Relaxed point defects in Li2CO3 (C2/c)

Each is one defect in a periodic cell, named by the atoms that it adds and removes. Nearby atoms may have rearranged, and its site needn't be the most stable one. Unless it was free, the lattice is the bulk crystal's, which may come from another functional.

C in place of one O atom (C17Li32O47, charge -2), loosely relaxed in r2SCAN:
96
Lattice="-8.3124 4.9712 -0.0368 8.3124 4.9712 0.0368 5.0549 0 -11.1618" pbc="T T T"
Li 3.003 7.667 -10.291
O 7.62 2.267 -10.195
Li 7.226 5.26 -10.232
Li -1.445 5.355 -10.193
O 7.481 7.16 -10.157
Li 2.918 2.852 -10.085
O 11.686 4.429 -10.142
O 3.343 4.702 -10.112
C 4.421 0.26 -9.766
C 4.436 1.608 -9.771
C 0.186 2.89 -9.789
O 0.159 4.167 -9.832
C 4.421 5.339 -9.768
O 4.421 6.608 -9.77
C 8.66 2.89 -9.745
O 8.681 4.167 -9.694
Li 5.938 2.859 -9.449
O -2.857 4.416 -9.39
O 5.501 4.707 -9.423
O 1.366 7.162 -9.375
O 1.231 2.269 -9.346
Li 1.618 5.26 -9.305
Li 10.267 5.347 -9.333
Li 5.843 7.66 -9.24
Li 4.499 2 -7.658
Li -2.433 4.683 -7.585
Li 1.732 2.211 -7.465
Li 1.75 7.196 -7.455
Li 5.891 4.696 -7.442
O 6.305 2.845 -7.348
O 2.074 5.274 -7.319
O 10.421 5.294 -7.271
O 6.26 7.743 -7.235
O 3.193 3.355 -7.058
C 3.159 4.625 -7.005
O 7.347 5.826 -6.963
O -1.021 5.85 -6.995
C -0.994 7.131 -6.997
C 7.338 7.104 -6.92
C 3.159 9.603 -6.934
O 3.109 8.328 -6.834
O -4.072 5.275 -6.676
O 0.09 2.792 -6.61
O 4.207 5.303 -6.639
O 0.09 7.747 -6.607
Li 0.39 4.707 -6.494
Li 8.758 4.678 -6.492
Li 4.562 7.205 -6.46
Li -3.666 5.298 -4.758
Li 4.658 5.219 -4.68
Li 0.483 7.746 -4.671
Li 0.467 2.755 -4.648
O 0.829 4.657 -4.533
O 9.145 4.673 -4.503
O 4.931 7.14 -4.519
O 5.002 2.152 -4.338
C -2.283 2.81 -4.253
C 1.896 0.354 -4.186
O 1.896 1.631 -4.187
O -2.297 4.093 -4.198
O 6.089 4.091 -4.174
C 1.895 5.31 -4.186
O 1.897 6.584 -4.184
C 6.075 2.808 -4.118
O -1.21 2.152 -4.037
O -5.352 4.675 -3.868
O 2.963 4.657 -3.841
O -1.139 7.14 -3.849
Li 3.326 2.755 -3.724
Li -0.866 5.22 -3.692
Li 3.31 7.747 -3.698
Li 7.458 5.297 -3.616
Li -4.966 4.679 -1.879
Li 3.4 4.705 -1.88
Li -0.771 7.204 -1.909
O 3.706 2.79 -1.764
O 3.703 7.75 -1.762
O -0.416 5.301 -1.734
O 7.86 5.273 -1.699
C -3.543 7.102 -1.452
O 0.682 8.328 -1.535
C 0.634 4.625 -1.37
O -3.555 5.825 -1.409
O 4.808 5.85 -1.378
C 4.786 7.13 -1.375
C 0.63 9.603 -1.437
O 0.602 3.355 -1.321
O -6.629 5.29 -1.101
O 1.719 5.274 -1.054
O -2.469 7.748 -1.136
O -2.51 2.842 -1.027
Li 2.062 2.208 -0.911
Li -2.1 4.694 -0.93
Li 2.042 7.196 -0.916
Li 6.221 4.688 -0.788
Li -0.701 2 -0.722

C in place of one O atom (C17Li32O47, charge -4), loosely relaxed in r2SCAN:
96
Lattice="-8.3124 4.9712 -0.0368 8.3124 4.9712 0.0368 5.0549 0 -11.1618" pbc="T T T"
O 11.615 4.56 -10.27
Li 3.007 7.736 -10.267
O 3.362 4.627 -10.171
Li -1.328 5.295 -10.211
Li 3.018 2.73 -10.091
Li 7.211 5.209 -10.143
O 7.476 7.14 -10.102
O 7.494 2.264 -10.047
O 0.186 4.148 -9.852
O 4.408 6.564 -9.851
C 0.202 2.873 -9.779
C 4.406 5.293 -9.791
C 4.347 0.278 -9.696
C 8.616 2.851 -9.707
O -2.862 4.395 -9.67
O 8.649 4.128 -9.584
O 1.345 7.101 -9.544
O 1.254 2.256 -9.367
O 5.472 4.68 -9.375
Li 5.828 2.787 -9.17
Li 1.695 5.223 -9.159
Li 10.285 5.352 -9.19
Li 5.793 7.667 -9.225
C 4.306 1.504 -9.15
Li -2.757 5.13 -7.871
Li 1.773 2.372 -7.415
Li 5.629 4.771 -7.325
O 1.931 5.143 -7.316
O 6.138 7.72 -7.291
Li 4.306 2.234 -7.175
O 6.194 2.971 -7.141
O 10.327 5.364 -7.147
O -1.171 5.926 -7.031
O 3.123 8.405 -7.026
Li 1.824 6.994 -6.882
C 7.194 7.08 -6.918
C -1.091 7.202 -6.947
C 3.089 9.674 -6.872
O 7.171 5.798 -6.834
O -0.039 2.758 -6.658
Li 0.236 4.702 -6.564
O 0.037 7.766 -6.629
Li 8.663 4.688 -6.499
O 4.077 5.352 -6.465
O -4.199 5.333 -6.432
Li 4.461 7.2 -6.392
O 2.961 3.339 -6.304
C 2.817 4.734 -6.304
C 2.206 5.209 -4.891
O 2.135 6.613 -4.872
Li 0.639 2.806 -4.783
O 0.915 4.667 -4.736
Li 0.596 7.643 -4.732
Li 4.737 5.245 -4.648
Li -3.61 5.274 -4.621
Li 3.325 2.902 -4.468
O 9.192 4.608 -4.501
O 5.11 7.187 -4.434
O 5.088 2.136 -4.252
C 1.943 0.276 -4.147
O 1.941 1.547 -4.109
C 6.159 2.801 -4.068
C -2.141 2.871 -4.136
O -2.14 4.148 -4.113
O 6.168 4.084 -4.121
O 3.072 4.738 -3.889
O -1.065 2.217 -3.805
O -5.322 4.57 -3.815
Li -0.586 5.232 -3.782
O -1.038 7.136 -3.844
Li 3.296 7.571 -3.778
Li 7.554 5.263 -3.714
Li 3.349 4.651 -2.067
Li -4.939 4.666 -1.887
Li -0.715 7.167 -1.918
Li -0.749 2.183 -1.821
O 7.917 5.261 -1.758
O -0.375 5.276 -1.745
O 3.709 7.724 -1.725
O 3.735 2.812 -1.535
O 4.818 5.806 -1.478
O 0.725 8.324 -1.512
C 0.676 4.621 -1.357
O -3.539 5.809 -1.423
C -3.511 7.096 -1.403
C 4.795 7.077 -1.414
C 0.675 9.6 -1.434
O 0.655 3.345 -1.333
O -2.379 7.693 -1.183
O -2.467 2.776 -1.089
O -6.597 5.296 -1.086
O 1.737 5.261 -0.98
Li 6.23 4.645 -0.905
Li -2.098 4.69 -0.933
Li 2.086 2.219 -0.827
Li 2.057 7.171 -0.848

C in place of one O atom (C17Li32O47, charge +1, atomic moments summing to 0.6 μB), loosely relaxed in r2SCAN:
96
Lattice="-8.3124 4.9712 -0.0368 8.3124 4.9712 0.0368 5.0549 0 -11.1618" pbc="T T T"
O 3.325 4.714 -10.376
Li 2.949 7.897 -10.379
Li 3.005 2.775 -10.323
Li 1.501 5.424 -10.287
O 11.649 4.781 -10.222
Li -1.264 5.248 -10.184
O 7.452 2.205 -10.012
Li 7.028 5.252 -9.962
O 7.461 7.148 -10.006
O 0.237 4.114 -9.896
O 4.26 6.696 -9.879
C 4.386 0.397 -9.757
C 0.238 2.84 -9.8
C 8.534 2.869 -9.751
O 4.427 1.67 -9.686
O 8.533 4.144 -9.722
C 4.145 5.442 -9.702
O 1.329 7.193 -9.565
O 1.323 2.203 -9.476
O -2.93 4.654 -9.369
Li 9.99 5.275 -9.3
Li 5.757 7.727 -9.212
Li 5.845 2.764 -9.012
C 5.06 4.788 -8.76
Li 1.798 7.167 -7.638
Li 1.78 2.177 -7.529
Li -2.364 4.663 -7.432
O 4.559 5.135 -7.396
O 10.511 5.263 -7.376
O 6.306 7.724 -7.269
C 3.28 4.564 -7.198
O 2.316 5.355 -7.228
O 6.286 2.673 -7.088
O 3.227 8.281 -7.074
O 3.24 3.326 -7.022
O -0.86 5.753 -7.044
C -0.903 7.021 -6.951
C 3.231 9.556 -7.007
C 7.391 7.102 -6.924
O 7.405 5.828 -6.818
O 0.155 2.807 -6.701
O 0.167 7.708 -6.68
Li 0.578 4.673 -6.558
O -4.052 5.218 -6.572
Li 6.164 4.483 -6.485
Li 8.878 4.661 -6.526
Li 4.638 7.141 -6.497
Li 4.573 2.112 -6.428
Li 0.5 2.746 -4.732
Li 0.549 7.693 -4.727
O 0.891 4.629 -4.594
O 9.242 4.597 -4.571
Li -3.682 5.22 -4.631
O 4.959 7.143 -4.521
O 4.959 2.176 -4.443
O 6.064 4.121 -4.437
C 1.933 0.323 -4.175
O 1.888 1.597 -4.195
C -2.262 2.811 -4.229
C 6.051 2.834 -4.248
O -2.248 4.086 -4.177
C 1.925 5.281 -4.161
O 1.925 6.557 -4.153
O -1.2 2.132 -3.934
O -1.183 7.197 -3.928
O -5.327 4.683 -3.758
Li 7.561 5.207 -3.816
Li -0.785 5.252 -3.808
Li 4.744 5.373 -3.752
O 2.956 4.629 -3.721
Li 3.275 7.761 -3.674
Li 3.269 2.74 -3.629
Li -0.765 2.191 -1.989
O -0.412 5.331 -1.868
O 7.881 5.269 -1.851
Li -0.793 7.212 -1.936
Li -5.023 4.707 -1.793
O 3.629 2.771 -1.651
Li 3.234 4.675 -1.7
O 4.807 5.817 -1.721
O 3.681 7.748 -1.681
C 4.775 7.093 -1.493
O 0.561 3.382 -1.384
C 0.576 4.659 -1.364
C -3.593 7.136 -1.358
O 0.614 8.335 -1.383
C 0.599 9.609 -1.407
Li -2.077 4.664 -1.157
O -3.598 5.855 -1.186
O -2.507 7.813 -1.18
O -2.466 2.732 -1.147
Li 6.223 4.758 -0.998
O -6.702 5.311 -0.992
Li 1.935 2.23 -0.798
O 1.589 5.285 -0.847
Li 1.985 7.18 -0.797

C in place of one O atom (C17Li32O47, charge -3, atomic moments summing to 0.6 μB), loosely relaxed in r2SCAN:
96
Lattice="-8.3124 4.9712 -0.0368 8.3124 4.9712 0.0368 5.0549 0 -11.1618" pbc="T T T"
Li 2.963 7.733 -10.277
Li 2.977 2.847 -10.2
O 11.631 4.585 -10.155
O 3.353 4.703 -10.188
Li 7.186 5.232 -10.179
Li -1.249 5.27 -10.197
O 7.489 7.151 -10.079
O 7.446 2.224 -10.043
O 4.41 6.635 -9.865
C 0.236 2.853 -9.766
O 0.233 4.127 -9.797
C 4.401 5.364 -9.808
C 8.564 2.824 -9.726
C 4.353 0.287 -9.647
O 8.584 4.104 -9.618
O 1.307 7.097 -9.574
O -2.844 4.527 -9.467
O 1.294 2.208 -9.397
O 5.46 4.741 -9.394
C 4.275 1.589 -9.289
Li 5.823 2.889 -9.243
Li 10.089 5.252 -9.195
Li 5.802 7.7 -9.239
Li 1.71 5.246 -9.143
Li -2.567 4.721 -7.535
Li 1.748 2.381 -7.389
O 6.177 2.898 -7.268
Li 5.637 4.747 -7.339
O 1.947 5.135 -7.315
O 6.13 7.736 -7.279
O 10.36 5.362 -7.208
Li 4.316 2.211 -7.102
O 3.114 8.381 -7.061
O -1.152 5.887 -7.01
C -1.099 7.168 -6.986
O 7.174 5.805 -6.883
Li 1.81 6.979 -6.852
C 7.196 7.083 -6.928
C 3.104 9.648 -6.922
O -0.042 2.759 -6.663
O -0.001 7.767 -6.646
Li 0.278 4.697 -6.539
Li 8.668 4.691 -6.491
O -4.16 5.293 -6.504
O 4.098 5.321 -6.47
Li 4.432 7.162 -6.374
O 2.961 3.322 -6.312
C 2.835 4.722 -6.305
C 2.217 5.202 -4.893
O 2.143 6.61 -4.898
Li 0.633 2.804 -4.753
O 0.928 4.657 -4.729
Li 4.752 5.237 -4.65
Li 0.591 7.63 -4.73
Li -3.618 5.272 -4.627
Li 3.323 2.913 -4.451
O 9.191 4.605 -4.522
O 5.11 7.18 -4.449
O 5.097 2.137 -4.321
C 1.941 0.272 -4.162
C -2.141 2.866 -4.155
O -2.134 4.143 -4.159
O 1.945 1.543 -4.112
C 6.166 2.796 -4.095
O 6.18 4.079 -4.143
O 3.089 4.755 -3.889
O -1.069 2.212 -3.808
O -5.324 4.56 -3.84
Li -0.583 5.23 -3.786
O -1.041 7.13 -3.835
Li 3.3 7.554 -3.783
Li 7.558 5.254 -3.698
Li 3.348 4.672 -2.061
Li -4.93 4.687 -1.916
Li -0.739 7.17 -1.909
Li -0.749 2.207 -1.844
O -0.374 5.282 -1.752
O 7.918 5.276 -1.722
O 3.718 7.743 -1.725
O 3.729 2.832 -1.532
O -3.524 5.839 -1.458
C 0.675 4.63 -1.359
O 4.813 5.823 -1.41
C -3.514 7.123 -1.399
C 4.793 7.096 -1.389
O 0.689 8.321 -1.437
C 0.667 9.598 -1.396
O 0.649 3.354 -1.32
O -2.463 2.797 -1.067
O -6.593 5.279 -1.05
O -2.393 7.735 -1.137
Li -2.092 4.724 -0.971
O 1.733 5.276 -0.984
Li 2.076 2.214 -0.854
Li 6.235 4.673 -0.865
Li 2.068 7.173 -0.859
